Relaxed surfaces of AgCuAl2S4 (I-4)

Miller indices refer to the conventional cell with roughly a = 5.5 Å, c = 10.4 Å. A slab's termination, or an adsorbate's site, needn't be the most stable one. Unless it was free, the lattice is the bulk crystal's, which may come from another functional.

A (101) slab (3 Ag, 6 Al, 3 Cu and 12 S atoms), relaxed in r2SCAN with the first 8 atoms held:
24
Lattice="5.4872 0 0 -2.7436 5.9199 0 0 0 28.2166" pbc="T T F"
S 1.458 0.533 12.062
Al 0 4.648 12.508
S -1.231 2.819 13.001
Al 0 1.053 13.723
S 1.285 5.312 14.243
Ag 2.744 3.377 14.939
S 1.231 1.467 15.586
Cu 0 5.701 16.154
S 1.345 2.953 7.171
S -1.164 5.298 7.958
Al 2.384 1.394 8.224
Al 0.037 3.613 8.821
S 4.112 1.903 9.494
Ag -2.584 5.833 9.945
S 1.247 4.047 10.718
Cu 2.721 2.335 11.28
S -1.294 3.923 16.926
Al -0.013 2.117 17.355
S 4.266 0.279 17.883
Al 2.802 4.46 18.679
S 1.392 2.678 19.049
Ag 2.506 0.447 19.614
Cu -0.189 3.702 20.08
S -1.862 4.852 20.704

A (110) slab (6 Ag, 12 Al, 6 Cu and 24 S atoms), relaxed in r2SCAN:
48
Lattice="7.7601 0 0 0 10.4915 0 0 0 26.0401" pbc="T T F"
S 3.106 9.603 7.068
S 7.535 3.913 7.26
Cu 2.487 7.827 8.036
Ag 0.835 9.751 8.701
Al 7.696 2.448 8.839
S 6.077 7.046 8.758
Al 7.495 5.403 8.888
Al 3.632 0.033 8.981
S 1.998 1.636 9.259
S 5.73 1.231 9.368
S 1.831 6.284 9.37
Ag 4.323 5.602 9.542
S 7.527 3.834 10.788
S 3.823 9.125 10.814
Cu 5.829 7.773 10.905
Al 1.936 7.855 11.023
S 0.042 9.123 11.117
Al 5.671 2.542 11.219
Cu 1.886 2.679 11.272
S 3.856 3.87 11.298
S 2.126 6.639 12.932
S 5.703 6.608 12.917
Ag 3.811 10.443 12.941
Al 7.748 10.485 12.935
S 1.754 1.393 13.108
S 5.937 1.362 13.123
Ag 0.069 5.197 13.099
Al 3.892 5.239 13.105
S 0.024 9.115 14.742
Al 5.969 7.787 14.822
Cu 1.994 7.924 14.768
S 3.838 3.877 14.923
Al 1.944 2.609 15.017
Cu 5.811 2.527 15.135
S 0.057 3.879 15.226
S 4.113 9.08 15.253
Ag 7.317 0.356 16.499
S 2.049 1.038 16.67
S 5.91 6.477 16.672
S 1.882 6.881 16.781
Al 0.248 5.279 17.059
Al 4.145 0.157 17.152
Al 3.945 7.694 17.201
S 5.563 1.8 17.282
Ag 3.045 4.506 17.339
Cu 1.393 2.582 18.004
S 4.105 9.159 18.78
S 0.774 4.358 18.973

A (101) slab (3 Ag, 6 Al, 3 Cu and 12 S atoms), relaxed in r2SCAN with the first 8 atoms held:
24
Lattice="5.4872 0 0 -2.7436 5.9199 0 0 0 28.2916" pbc="T T F"
Ag 2.744 3.377 12.062
S 1.231 1.467 12.709
Cu 0 5.701 13.278
S -1.285 3.91 14.048
Al 0 2.105 14.493
S 4.257 0.276 14.987
Al 2.744 4.43 15.709
S 1.285 2.769 16.229
S 0.973 3.874 7.64
Ag 2.702 5.41 7.904
Cu 2.441 2.72 8.892
S 1.555 0.594 9.225
Al 0.093 4.619 9.537
S -1.194 2.833 10.148
Al 0.002 1.029 10.854
S 1.279 5.308 11.364
Ag 2.764 0.834 16.985
S -1.529 4.842 17.564
Cu 0.085 3.246 18.176
S 4.313 1.418 18.881
Al 2.772 5.434 19.42
Al 2.376 1.761 19.91
S 1.413 3.742 20.004
S 1.454 0.134 20.991

A (102) slab (6 Ag, 12 Al, 6 Cu and 24 S atoms), relaxed in r2SCAN with the first 16 atoms held:
48
Lattice="5.4872 0 0 0 15.1826 0 0 0 24.1539" pbc="T T F"
S 1.513 3.376 10.992
Al 2.744 1.471 11.11
Al 2.744 5.267 11.11
Cu 2.744 9.062 11.11
S 1.231 10.842 11.111
Ag 2.744 12.858 11.11
S 1.285 14.914 11.071
S 1.458 7.118 11.266
S 4.257 8.984 12.888
S 3.974 1.267 13.007
Ag 0 3.284 13.006
S 4.029 5.339 12.967
Al 0 7.079 13.006
Al 0 10.875 13.006
Cu 0 14.671 13.006
S 4.202 12.727 13.162
S 1.696 7.345 6.945
S 1.076 3.764 6.989
S 1.198 14.734 7.233
S 1.338 10.992 7.439
Ag 2.28 1.715 7.713
Al 2.25 5.346 7.801
Al 2.389 9.159 7.981
Cu 2.338 12.992 7.972
Cu 0.234 3.336 9.048
Ag 0.201 7.177 9.009
S 4.256 12.97 9.114
Al 0.083 14.87 9.099
S 3.971 5.257 9.219
Al 5.474 11.12 9.236
S 4.153 9.218 9.275
S 4.212 1.536 9.352
S 1.334 10.844 14.825
S 1.516 14.557 14.794
Al 2.742 1.225 14.908
S 1.278 6.938 14.868
S 1.552 3.221 15.012
Cu 2.836 5.162 14.964
Al 2.795 12.624 15.005
Ag 3.089 8.942 15.225
Al 5.084 3.288 16.033
Cu 5.077 10.715 16.309
Al 5.118 7.077 16.358
Ag 5.137 14.308 16.383
S 4.081 1.469 16.696
S 4.165 5.119 16.868
S 3.76 12.418 16.953
S 4.414 8.815 17.354

A (132) slab (7 Ag, 14 Al, 7 Cu and 28 S atoms), relaxed in r2SCAN with the first 24 atoms held:
56
Lattice="6.5248 0 0 2.7045 14.694 0 0 0 27.5793" pbc="T T F"
S 5.382 3.665 11.585
S 0.062 0.111 11.655
S 3.518 11.235 11.825
S 4.485 7.279 11.857
Al 3.262 3.074 12.142
Al 2.307 6.747 12.142
Cu 7.877 10.421 12.142
Ag 6.922 14.094 12.142
S 7.69 8.363 13.232
S 2.369 4.809 13.302
S 3.121 1.239 13.473
S 6.792 11.977 13.504
Cu 0.955 0.425 13.79
Ag 6.525 4.098 13.79
Al 5.57 7.772 13.79
Al 4.615 11.445 13.79
S 4.676 9.507 14.95
S 3.472 13.061 14.879
S 5.428 5.937 15.12
S 6.395 1.981 15.152
Al 4.217 1.449 15.437
Cu 3.262 5.123 15.437
Ag 2.307 8.796 15.437
Al 7.877 12.47 15.437
Ag 8.836 14.651 8.067
S 5.492 2.171 8.414
S 2.723 12.403 8.605
Cu 3.814 1.006 9.323
Ag 1.966 4.63 9.629
Al 7.299 11.941 9.589
S 5.835 13.617 9.789
S 7.159 9.874 9.95
S 2.222 2.385 10.224
S 1.263 6.757 10.167
Al 6.473 2.038 10.403
Al 3.731 13.073 10.527
Ag 4.974 9.502 10.857
Cu 6.01 5.751 11.058
S 3.248 3.1 16.612
S 6.934 14.172 16.564
S 7.716 10.681 16.745
Ag 0.837 0.071 16.834
S 2.183 6.644 16.796
Al 1.083 2.826 16.951
Al 6.48 6.13 17.149
Cu 5.537 9.808 17.155
S 6.474 4.161 18.215
Al 3.32 7.958 18.216
S 4.496 11.564 18.185
S 5.519 7.813 18.315
Al 5.79 13.358 18.53
Al 2.307 11.1 18.699
S 1.841 0.491 19.04
Cu 2.762 14.04 19.4
S 2.306 9.132 19.725
S 7.612 12.74 19.789

A (110) slab (6 Ag, 12 Al, 6 Cu and 24 S atoms), relaxed in r2SCAN with the first 24 atoms held:
48
Lattice="7.7601 0 0 0 10.4915 0 0 0 26.1173" pbc="T T F"
Ag 0 0 11.119
Al 3.88 0 11.119
S 2.101 1.392 11.08
Al 0 5.246 11.119
Ag 3.88 5.246 11.119
S 5.981 6.638 11.08
S 5.659 1.392 11.157
S 1.779 6.638 11.157
S 7.722 3.853 12.898
S 3.841 9.099 12.898
Cu 1.94 2.623 13.059
Al 5.82 2.623 13.059
Al 1.94 7.869 13.059
Cu 5.82 7.869 13.059
S 3.919 3.853 13.22
S 0.039 9.099 13.22
Al 0 0 14.999
Ag 3.88 0 14.999
S 1.779 1.392 15.037
S 5.981 1.392 14.96
Ag 0 5.246 14.999
Al 3.88 5.246 14.999
S 2.101 6.638 14.96
S 5.659 6.638 15.037
S 5.97 1.638 6.732
S 1.849 1.567 7.367
Ag 4.085 0.548 7.721
Al 7.612 0.846 7.829
Cu 5.978 2.76 8.716
S 7.728 9.172 8.708
S 4.011 3.989 8.978
Al 2.151 2.867 9.201
S 0.136 3.979 9.296
S 3.918 9.12 9.293
Cu 1.767 8.348 9.723
Al 5.961 8.38 9.772
Al 1.8 3.134 16.345
Cu 5.993 3.102 16.394
S 3.842 3.874 16.824
S 7.625 9.225 16.821
Al 5.609 8.113 16.916
S 3.749 9.234 17.139
S 0.032 3.926 17.41
Cu 1.782 8.006 17.401
Al 0.148 6.092 18.288
Ag 3.675 5.794 18.396
S 5.911 6.812 18.75
S 1.79 6.883 19.385
